Relaxed structures from a DFT study of the gas-phase ligand exchange Ni(acac)2 + AlCl3 → Ni(acac)Cl + Al(acac)Cl2; acac: acetylacetonate

They can include metastable forms and fragments. Learned potentials proposed many of the starting structures.

A free molecule (10 C, 14 H, 1 Ni and 4 O atoms, triplet), relaxed in ωB97X-D3(BJ):
29
pbc="F F F"
Ni 0.499 0.428 0.429
C -2.226 3.296 1.878
H -3.23 3.223 2.318
H -1.555 3.818 2.577
H -2.271 3.899 0.958
C -1.636 1.946 1.548
O -0.468 1.977 1.041
C -2.377 0.782 1.814
H -3.371 0.903 2.244
C -1.913 -0.532 1.602
C -2.796 -1.697 1.985
H -2.262 -2.325 2.714
H -2.974 -2.316 1.092
H -3.758 -1.379 2.408
O -0.784 -0.851 1.115
C 0.753 -0.049 -3.754
H 0.731 1.012 -4.045
H 1.451 -0.594 -4.402
H -0.265 -0.445 -3.893
C 1.118 -0.146 -2.291
O 0.341 0.474 -1.5
C 2.26 -0.881 -1.914
H 2.835 -1.362 -2.705
C 2.735 -1.006 -0.597
C 4.008 -1.775 -0.334
H 3.787 -2.604 0.356
H 4.46 -2.172 -1.253
H 4.727 -1.113 0.172
O 2.179 -0.511 0.437

A free molecule (10 C, 14 H, 1 Ni and 4 O atoms, singlet), relaxed in ωB97X-D3(BJ):
29
pbc="F F F"
Ni 0.003 0.004 0.007
C 0.991 3.364 -2.255
H 0.442 4.261 -2.57
H 1.352 2.822 -3.142
H 1.876 3.66 -1.671
C 0.144 2.432 -1.423
O 0.737 1.378 -1.031
C -1.191 2.759 -1.14
H -1.596 3.692 -1.53
C -2.025 1.928 -0.374
C -3.453 2.333 -0.104
H -4.125 1.552 -0.493
H -3.611 2.386 0.984
H -3.709 3.298 -0.561
O -1.678 0.817 0.137
C 3.452 -2.335 0.101
H 3.707 -3.301 0.555
H 4.129 -1.557 0.487
H 3.604 -2.388 -0.988
C 2.026 -1.926 0.379
O 1.683 -0.81 -0.125
C 1.191 -2.759 1.14
H 1.594 -3.696 1.522
C -0.143 -2.429 1.427
C -0.992 -3.365 2.252
H -1.877 -3.655 1.665
H -0.445 -4.265 2.562
H -1.353 -2.829 3.143
O -0.733 -1.371 1.043

A free molecule (5 C, 1 Cl, 7 H, 1 Ni and 2 O atoms, triplet), relaxed in ωB97X-D3(BJ):
16
pbc="F F F"
Ni 1.616 1.852 -0.691
C -2.393 0.698 -0.856
H -2.843 1.59 -0.393
H -2.929 -0.2 -0.524
H -2.497 0.81 -1.946
C -0.927 0.657 -0.509
O -0.259 1.687 -0.866
C -0.396 -0.452 0.17
H -1.074 -1.269 0.418
C 0.936 -0.552 0.608
C 1.38 -1.75 1.407
H 2.207 -2.245 0.876
H 1.774 -1.406 2.375
H 0.567 -2.468 1.575
O 1.845 0.322 0.395
Cl 2.992 2.727 -2.039

A free molecule (5 C, 1 Cl, 7 H, 1 Ni and 2 O atoms, singlet), relaxed in ωB97X-D3(BJ):
16
pbc="F F F"
Ni 0.411 -1.535 1.948
C 1.539 -0.914 -1.992
H 1.305 -1.925 -2.359
H 2.625 -0.873 -1.819
H 1.259 -0.172 -2.751
C 0.827 -0.691 -0.685
O 1.111 -1.531 0.236
C -0.074 0.372 -0.536
H -0.243 1.03 -1.388
C -0.772 0.635 0.656
C -1.724 1.8 0.736
H -1.395 2.473 1.542
H -2.722 1.426 1.011
H -1.784 2.356 -0.208
O -0.675 -0.046 1.73
Cl 0.31 -2.406 3.879

The products' complex (1 Al, 10 C, 3 Cl, 14 H, 1 Ni and 4 O atoms, triplet), relaxed in ωB97X-D3(BJ):
33
pbc="F F F"
Ni 2.296 0.033 -0.027
C 3.54 -2.371 -3.22
H 3.784 -3.269 -2.629
H 3.044 -2.677 -4.15
H 4.486 -1.857 -3.444
C 2.677 -1.477 -2.368
O 3.267 -0.867 -1.435
C 1.281 -1.396 -2.651
H 0.905 -2.044 -3.443
C 0.364 -0.538 -2.07
C -1.067 -0.547 -2.513
H -1.322 0.433 -2.942
H -1.712 -0.698 -1.635
H -1.252 -1.337 -3.25
O 0.691 0.328 -1.142
C -1.816 3.347 3.429
H -2.538 4.045 2.978
H -2.211 2.959 4.377
H -0.89 3.913 3.619
C -1.513 2.255 2.444
O -1.128 2.639 1.291
C -1.661 0.9 2.794
H -1.971 0.642 3.806
C -1.49 -0.118 1.858
C -1.706 -1.558 2.205
H -2.117 -1.687 3.215
H -2.375 -2.017 1.462
H -0.728 -2.061 2.132
O -1.136 0.101 0.634
Al -0.341 1.587 -0.026
Cl -1.03 2.766 -1.664
Cl 1.989 -1.506 1.494
Cl 1.68 2.077 0.873

The reactants' complex (1 Al, 10 C, 3 Cl, 14 H, 1 Ni and 4 O atoms, triplet), relaxed in ωB97X-D3(BJ):
33
pbc="F F F"
Ni 0.076 -0.549 -0.774
C -3.348 1.517 0.786
H -3.173 2.154 1.667
H -3.794 0.564 1.095
H -4.042 2.058 0.122
C -2.043 1.272 0.07
O -1.673 0.094 -0.069
C -1.337 2.447 -0.403
H -1.786 3.409 -0.153
C -0.206 2.48 -1.166
C 0.393 3.768 -1.65
H 1.437 3.83 -1.307
H 0.412 3.776 -2.751
H -0.167 4.639 -1.288
O 0.462 1.392 -1.526
C 0.08 -4.547 0.503
H 0.518 -5.048 1.376
H 0.496 -4.982 -0.419
H -1.007 -4.72 0.484
C 0.338 -3.059 0.496
O -0.167 -2.434 -0.488
C 1.093 -2.485 1.538
H 1.462 -3.156 2.314
C 1.41 -1.12 1.662
C 2.23 -0.657 2.843
H 1.672 0.122 3.384
H 2.48 -1.475 3.532
H 3.157 -0.195 2.471
O 1.07 -0.199 0.854
Al 0.942 0.601 -3.069
Cl -0.834 -0.59 -3.28
Cl 2.344 -0.771 -2.221
Cl 1.503 1.865 -4.635
